Relaxed point defects in ZnBe2Te3 (Cc)

Each is one defect in a periodic cell, named by the atoms that it adds and removes. Nearby atoms may have rearranged, and its site needn't be the most stable one. Unless it was free, the lattice is the bulk crystal's, which may come from another functional.

Cu in place of one Be atom (Be31CuTe48Zn16, charge -1), relaxed in r2SCAN:
96
Lattice="4.6726 0 -13.4092 -14.2155 0 0.0044 -7.1078 12.3361 0.0022" pbc="T T T"
Cu -9.522 5.148 -13.394
Te -5.92 2.969 -10.932
Te 1.204 2.959 -10.93
Te -9.652 5.158 -10.857
Te -2.525 5.156 -10.938
Te -9.46 9.112 -10.929
Te -2.358 9.125 -10.926
Te -13.181 11.321 -10.932
Te -6.071 11.328 -10.932
Te -9.473 1.169 -10.801
Te -2.372 1.152 -10.792
Te -13.024 7.314 -10.795
Te -5.934 7.303 -10.798
Be -7.149 1.031 -10.055
Be -0.041 1.033 -10.052
Be -3.606 3.132 -10.052
Zn -7.194 5.105 -10.051
Zn -0.034 5.105 -10.062
Be -3.61 7.19 -10.055
Be -7.144 9.291 -10.056
Zn -10.692 11.265 -10.066
Zn -3.579 11.293 -10.073
Be -10.695 3.15 -10.011
Be -10.698 7.174 -10.016
Be -14.251 9.288 -10.049
Te -7.247 1.018 -7.581
Te -0.136 1.016 -7.581
Te -3.525 3.211 -7.572
Te -10.808 7.192 -7.553
Te -3.692 7.181 -7.583
Te -14.187 9.374 -7.569
Te -7.077 9.373 -7.575
Te -10.64 3.198 -7.538
Te -17.742 11.176 -7.451
Te -14.199 5.025 -7.436
Te -7.093 5.027 -7.433
Te -10.639 11.197 -7.448
Zn -11.866 1.031 -6.698
Zn -4.767 1.067 -6.707
Be -8.316 3.045 -6.688
Be -1.204 3.044 -6.684
Be -11.874 5.145 -6.672
Be -4.774 5.145 -6.695
Zn -15.431 7.23 -6.678
Zn -8.329 7.233 -6.695
Be -11.865 9.223 -6.688
Be -4.76 9.204 -6.697
Be -15.42 11.31 -6.693
Be -8.314 11.313 -6.698
Te -8.255 2.957 -4.217
Te -1.128 2.966 -4.213
Te -11.971 5.16 -4.212
Te -4.87 5.159 -4.24
Te -4.691 9.118 -4.223
Te -11.793 9.151 -4.229
Te -15.511 11.314 -4.226
Te -8.406 11.331 -4.231
Te -11.806 1.12 -4.095
Te -4.702 1.161 -4.094
Te -15.369 7.303 -4.069
Te -8.273 7.316 -4.084
Be -9.484 1.009 -3.345
Be -2.373 1.035 -3.343
Be -13.012 3.103 -3.33
Be -5.939 3.136 -3.348
Zn -9.502 5.104 -3.335
Zn -2.404 5.096 -3.32
Be -13.029 7.225 -3.334
Be -5.945 7.189 -3.346
Be -16.586 9.286 -3.333
Be -9.48 9.309 -3.342
Zn -13.03 11.29 -3.341
Zn -5.932 11.263 -3.34
Te -9.577 0.987 -0.881
Te -2.464 1.028 -0.877
Te -12.923 3.155 -0.902
Te -5.888 3.214 -0.878
Te -13.103 7.248 -0.913
Te -6.052 7.182 -0.882
Te -16.518 9.35 -0.861
Te -9.408 9.389 -0.869
Te -16.605 5.005 -0.745
Te -9.45 5.02 -0.729
Te -20.086 11.175 -0.727
Te -12.973 11.212 -0.732
Zn -14.183 1.075 -0.019
Zn -7.106 1.072 -0.004
Be -10.661 3.008 -0.014
Be -3.574 3.053 -0.01
Be -7.126 5.148 -0.002
Zn -17.783 7.186 -0.009
Zn -10.677 7.246 -0.012
Be -14.179 9.212 -0.012
Be -7.1 9.207 0.003
Be -17.756 11.287 0.003
Be -10.644 11.327 0.002

Cu in place of one Be atom (Be31CuTe48Zn16, atomic moments summing to 0.7 μB), relaxed in r2SCAN:
96
Lattice="4.6726 0 -13.4092 -14.2155 0 0.0044 -7.1078 12.3361 0.0022" pbc="T T T"
Zn -2.433 1.05 -13.405
Be 1.084 3.047 -13.406
Cu -9.541 5.146 -13.383
Be -2.438 5.145 -13.398
Be -9.534 9.189 -13.403
Be -2.428 9.218 -13.4
Be -13.091 11.301 -13.397
Be -5.981 11.32 -13.398
Te -5.911 2.966 -10.931
Te 1.2 2.963 -10.929
Te -2.52 5.157 -10.933
Te -9.456 9.111 -10.928
Te -2.355 9.131 -10.932
Te -13.182 11.32 -10.932
Te -6.071 11.328 -10.933
Te -2.371 1.141 -10.794
Te -9.473 1.166 -10.796
Te -9.645 5.158 -10.846
Te -13.03 7.311 -10.794
Te -5.926 7.307 -10.798
Be -7.15 1.032 -10.054
Be -0.045 1.03 -10.053
Be -3.598 3.13 -10.052
Zn -0.038 5.104 -10.058
Be -3.604 7.194 -10.052
Be -7.142 9.292 -10.052
Zn -10.698 11.26 -10.062
Zn -3.585 11.289 -10.068
Be -10.71 3.139 -10.006
Zn -7.186 5.106 -10.04
Be -10.715 7.187 -10.013
Be -14.256 9.293 -10.049
Te -7.236 1.012 -7.587
Te -0.131 1.006 -7.587
Te -3.516 3.222 -7.579
Te -10.798 7.189 -7.56
Te -3.685 7.173 -7.586
Te -14.181 9.386 -7.575
Te -7.073 9.383 -7.577
Te -10.637 3.197 -7.542
Te -14.204 5.022 -7.437
Te -7.091 5.018 -7.431
Te -17.749 11.176 -7.447
Te -10.648 11.196 -7.445
Zn -11.869 1.036 -6.702
Zn -4.757 1.077 -6.709
Be -8.314 3.036 -6.689
Be -1.203 3.034 -6.695
Be -11.878 5.145 -6.691
Be -4.775 5.144 -6.694
Zn -15.421 7.236 -6.696
Zn -8.312 7.232 -6.706
Be -11.867 9.214 -6.697
Be -4.759 9.197 -6.7
Be -15.428 11.317 -6.696
Be -8.323 11.311 -6.696
Te -8.245 2.953 -4.218
Te -1.129 2.965 -4.224
Te -11.957 5.161 -4.236
Te -4.873 5.157 -4.24
Te -11.79 9.147 -4.237
Te -4.686 9.126 -4.224
Te -15.513 11.318 -4.229
Te -8.408 11.328 -4.23
Te -11.807 1.128 -4.096
Te -4.698 1.154 -4.093
Te -15.369 7.302 -4.084
Te -8.262 7.32 -4.091
Be -13.019 3.121 -3.356
Zn -9.48 5.104 -3.352
Be -13.032 7.212 -3.365
Zn -13.03 11.287 -3.353
Be -9.486 1.018 -3.345
Be -2.373 1.032 -3.346
Be -5.932 3.131 -3.346
Zn -2.408 5.095 -3.338
Be -5.939 7.193 -3.349
Be -16.585 9.29 -3.34
Be -9.48 9.301 -3.341
Zn -5.931 11.266 -3.349
Te -9.568 0.99 -0.88
Te -2.473 1.03 -0.881
Te -12.897 3.171 -0.918
Te -5.891 3.197 -0.873
Te -13.067 7.221 -0.935
Te -6.049 7.19 -0.885
Te -16.527 9.353 -0.866
Te -9.401 9.398 -0.867
Te -16.615 5.01 -0.756
Te -9.422 5.024 -0.74
Te -20.086 11.197 -0.73
Te -12.975 11.184 -0.739
Zn -14.214 1.084 0.004
Be -10.634 3.028 0.001
Zn -17.8 7.205 0.003
Zn -10.645 7.243 -0.002
